Relaxed structures from a DFT study of the reaction Si-H* + SiMe3(NMe2) → Si-SiMe3* + HNMe2 (ligand exchange on a hydrogen-ended surface) on 4H-SiC(0001), with one H on each top Si atom

They can include metastable forms and reference structures, such as a clean host or a free molecule. Learned potentials proposed many of the starting structures, and made any amorphous part.

A slab (C51H32Si49), relaxed in r2SCAN+rVV10 with the first 36 atoms held:
132
Lattice="10.6518 0 0 -5.3259 9.2248 0 0 0 30" pbc="T T F"
H 0 0 6
H 5.326 0 6
H 2.663 1.537 6
H 7.989 1.537 6
H 0 3.075 6
H 5.326 3.075 6
H -2.663 4.612 6
H 2.663 4.612 6
H 0 6.15 6
H 5.326 6.15 6
H -2.663 7.687 6
H 2.663 7.687 6
C 0 0 7.098
C 5.326 0 7.098
C 2.663 1.537 7.098
C 7.989 1.537 7.098
C 0 3.075 7.098
C 5.326 3.075 7.098
C -2.663 4.612 7.098
C 2.663 4.612 7.098
C 0 6.15 7.098
C 5.326 6.15 7.098
C -2.663 7.687 7.098
C 2.663 7.687 7.098
Si 3.551 0 7.729
Si 8.876 0 7.729
Si 0.888 1.537 7.729
Si 6.214 1.537 7.729
Si -1.775 3.075 7.729
Si 3.551 3.075 7.729
Si 0.888 4.612 7.729
Si 6.214 4.612 7.729
Si -1.775 6.15 7.729
Si 3.551 6.15 7.729
Si -4.438 7.687 7.729
Si 0.888 7.687 7.729
C 8.876 0 9.616
C 0.885 1.535 9.617
C 6.213 1.54 9.616
C -1.775 3.078 9.617
C 3.551 3.074 9.616
C 0.891 4.611 9.617
C 6.213 4.614 9.619
C 3.553 6.149 9.619
C -1.775 6.15 9.616
C 0.89 7.686 9.616
C 6.212 7.686 9.619
C -1.777 9.223 9.616
Si 5.326 0 10.238
Si 2.661 1.537 10.242
Si 7.99 1.539 10.242
Si 0 3.075 10.245
Si 5.325 3.078 10.248
Si -2.664 4.616 10.249
Si 2.667 4.612 10.249
Si 0.002 6.148 10.242
Si -2.665 7.685 10.248
Si 2.666 7.686 10.248
Si 5.324 9.222 10.249
Si 5.326 6.15 10.254
C 5.326 0 12.114
C 2.66 1.538 12.121
C 7.991 1.54 12.121
C 0 3.075 12.128
C 5.325 3.079 12.133
C -2.665 4.617 12.135
C 2.669 4.612 12.135
C 0.001 6.147 12.121
C 5.326 6.15 12.143
C -2.666 7.684 12.133
C 2.667 7.686 12.133
C 5.323 9.22 12.135
Si 7.1 0.004 12.748
Si 4.436 1.534 12.748
Si -0.884 7.686 12.748
Si 1.774 0.001 12.759
Si -0.887 1.536 12.761
Si 1.776 3.075 12.761
Si 7.103 3.075 12.758
Si -0.888 4.613 12.761
Si 4.443 4.618 12.788
Si 1.775 6.148 12.759
Si 7.094 6.151 12.788
Si 4.442 7.68 12.788
C 1.774 0.003 14.647
C 7.097 0.01 14.63
C 4.432 1.528 14.63
C 7.105 3.074 14.646
C 1.774 6.147 14.647
C -0.876 7.686 14.63
C -0.887 1.538 14.653
C 1.775 3.074 14.654
C -0.887 4.612 14.653
C 4.445 4.615 14.696
C 7.096 6.154 14.696
C 4.438 7.68 14.696
Si 5.326 0 15.25
Si 0.003 0.004 15.273
Si 2.666 1.536 15.26
Si 7.987 1.535 15.26
Si 0 3.075 15.268
Si 5.328 3.052 15.253
Si -2.66 4.608 15.272
Si 2.659 4.612 15.273
Si 0 6.152 15.26
Si -2.644 7.7 15.254
Si 2.643 7.697 15.253
Si 5.326 6.149 15.42
H 5.327 0 16.741
H 5.348 2.948 16.725
H 2.545 7.733 16.726
H -2.564 7.767 16.726
H 0.026 0.036 16.764
H 2.68 1.54 16.753
H 7.983 1.521 16.753
H 0 3.075 16.759
H 2.62 4.619 16.764
H 8.006 4.572 16.764
H -0.01 6.162 16.753
Si 5.325 6.148 17.913
H 4.302 3.888 18.417
H -2.858 6.397 18.412
H 3.888 8.166 18.428
H 6.065 3.82 18.541
H 2.937 6.677 18.531
H -3.685 7.954 18.547
C 5.19 4.448 18.708
C -3.787 6.882 18.709
C 3.919 7.114 18.709
H 5.121 4.646 19.783
H 6.731 6.717 19.783
H 4.117 7.061 19.785
